Relaxed surfaces of HgAg2Se2 (P21/c)

Miller indices refer to the conventional cell with roughly a = 4.2 Å, b = 8.2 Å, c = 6.8 Å, beta = 107.0°. A slab's termination, or an adsorbate's site, needn't be the most stable one. Unless it was free, the lattice is the bulk crystal's, which may come from another functional.

A (001) slab (16 Ag, 8 Hg and 16 Se atoms), relaxed in r2SCAN+rVV10 with the first 14 atoms held:
40
Lattice="8.2143 0 0 0 8.447 0 0 0 27.3508" pbc="T T F"
Se 1.082 0.623 11.901
Se 1.082 4.847 11.901
Se 5.189 2.426 12.212
Se 5.189 6.649 12.212
Ag 2.891 3.475 13.132
Ag 2.891 7.699 13.132
Hg 0 2.032 13.675
Hg 0 6.256 13.675
Ag 5.324 0.589 14.219
Ag 5.324 4.813 14.219
Se 3.025 1.639 15.139
Se 3.025 5.863 15.139
Se 7.132 3.442 15.45
Se 7.132 7.665 15.45
Hg 7.784 0.572 8.179
Se 7.866 3.028 8.154
Se 7.665 6.549 8.288
Ag 5.429 3.267 8.473
Ag 5.272 7.183 8.528
Se 3.03 8.252 8.548
Se 3.061 4.002 8.582
Ag 1.675 6.53 9.945
Ag 1.618 2.41 10.055
Hg 4.179 1.045 10.385
Hg 4.197 5.175 10.471
Ag 7.223 3.402 10.818
Ag 7.326 7.47 10.892
Ag 0.889 0.818 16.459
Ag 0.991 4.887 16.533
Hg 4.017 3.114 16.88
Hg 4.036 7.243 16.966
Ag 6.597 5.878 17.295
Ag 6.539 1.758 17.406
Se 5.185 0.037 18.803
Ag 2.942 1.105 18.823
Se 5.153 4.286 18.769
Ag 2.785 5.021 18.877
Se 0.549 1.739 19.063
Se 0.349 5.26 19.197
Hg 0.43 7.716 19.172

A (011) slab (12 Ag, 6 Hg and 12 Se atoms), relaxed in r2SCAN+rVV10:
30
Lattice="4.2235 0 0 2.1912 10.4597 0 0 0 29.0037" pbc="T T F"
Se 3.517 10.082 7.3
Ag 2.771 1.636 7.891
Se 4.661 3.278 8.457
Ag 4.64 8.254 8.592
Hg 3.257 5.134 9.307
Hg 2.337 10.352 9.51
Se 1.86 6.99 10.213
Ag 1.684 2.443 10.619
Se 2.887 0.209 11.549
Ag 3.672 8.479 11.579
Se 3.506 3.768 12.357
Ag 5.001 5.877 12.45
Ag 0.447 1.546 13.172
Se 2.615 7.31 13.789
Hg 2.191 4.009 14.502
Hg 5.399 9.239 14.502
Se 1.768 0.708 15.215
Ag 3.936 6.472 15.831
Ag 3.605 2.141 16.554
Se 5.1 4.249 16.647
Ag 2.901 9.998 17.425
Se 5.718 7.809 17.455
Ag 2.698 5.575 18.385
Se 2.522 1.028 18.791
Hg 4.237 8.126 19.494
Hg 1.125 2.884 19.697
Ag 6.157 10.224 20.412
Se 3.945 4.74 20.547
Ag 1.612 6.381 21.112
Se 3.056 8.396 21.704

A (101) slab (16 Ag, 8 Hg and 16 Se atoms), relaxed in r2SCAN+rVV10 with the first 18 atoms held:
40
Lattice="8.2143 0 0 0 9.0037 0 0 0 25.4701" pbc="T T F"
Ag 2.891 6.681 10.354
Hg 4.107 3.035 10.457
Ag 5.324 8.392 10.56
Se 3.025 0.779 10.676
Se 7.132 2.255 11.756
Ag 1.216 3.646 11.872
Hg 0 0 11.976
Ag 6.998 5.358 12.079
Se 1.082 6.748 12.195
Se 5.189 8.225 13.275
Ag 2.891 0.612 13.391
Hg 4.107 5.969 13.494
Ag 5.324 2.323 13.598
Se 3.025 3.714 13.714
Se 7.132 5.19 14.794
Ag 1.216 6.581 14.91
Hg 0 2.935 15.013
Ag 6.998 8.292 15.116
Se 2.7 7.71 6.86
Hg 4.046 0.781 6.962
Se 5.341 2.878 6.998
Ag 3.204 3.968 7.833
Ag 4.595 6.683 8.149
Se 6.97 8.299 8.544
Hg 8.141 6.099 8.891
Ag 1.354 8.815 8.891
Ag 6.762 2.357 9.107
Se 1.005 3.871 9.101
Se 5.179 5.301 10.293
Se 1.072 0.668 15.177
Se 5.112 2.098 16.369
Ag 2.655 3.612 16.363
Ag 5.461 6.158 16.58
Hg 4.034 8.874 16.579
Se 2.863 6.674 16.926
Ag 0.488 8.29 17.321
Ag 7.311 2.001 17.637
Se 1.234 3.091 18.472
Hg 8.153 5.188 18.508
Se 6.807 7.263 18.61

A (10-1) slab (12 Ag, 6 Hg and 12 Se atoms), relaxed in r2SCAN+rVV10 with the first 12 atoms held:
30
Lattice="6.8361 0 0 0 8.2143 0 0 0 26.7869" pbc="T T F"
Ag 4.471 6.998 11.201
Ag 2.331 2.891 11.586
Se 0.125 7.132 12.297
Hg 5.449 4.107 12.393
Se 3.937 1.082 12.49
Ag 1.73 5.324 13.201
Ag 6.426 1.216 13.586
Se 4.22 5.189 14.297
Hg 2.708 0 14.394
Se 1.196 3.025 14.49
Ag 5.825 6.998 15.201
Ag 3.685 2.891 15.586
Se 6.203 6.132 7.006
Ag 4.491 7.651 8.05
Se 2.536 0.978 8.391
Ag 1.213 5.846 8.656
Hg 5.072 4.775 8.804
Ag 4.531 1.834 9.668
Se 2.962 5.094 10.295
Hg 1.397 0 10.403
Se 6.62 3.014 10.461
Se 1.537 7.121 16.326
Hg 6.76 4.107 16.384
Se 5.194 0.987 16.492
Ag 3.625 5.942 17.119
Hg 3.084 0.668 17.983
Ag 0.107 1.739 18.131
Se 5.621 5.085 18.396
Ag 3.665 3.544 18.737
Se 1.953 2.025 19.78
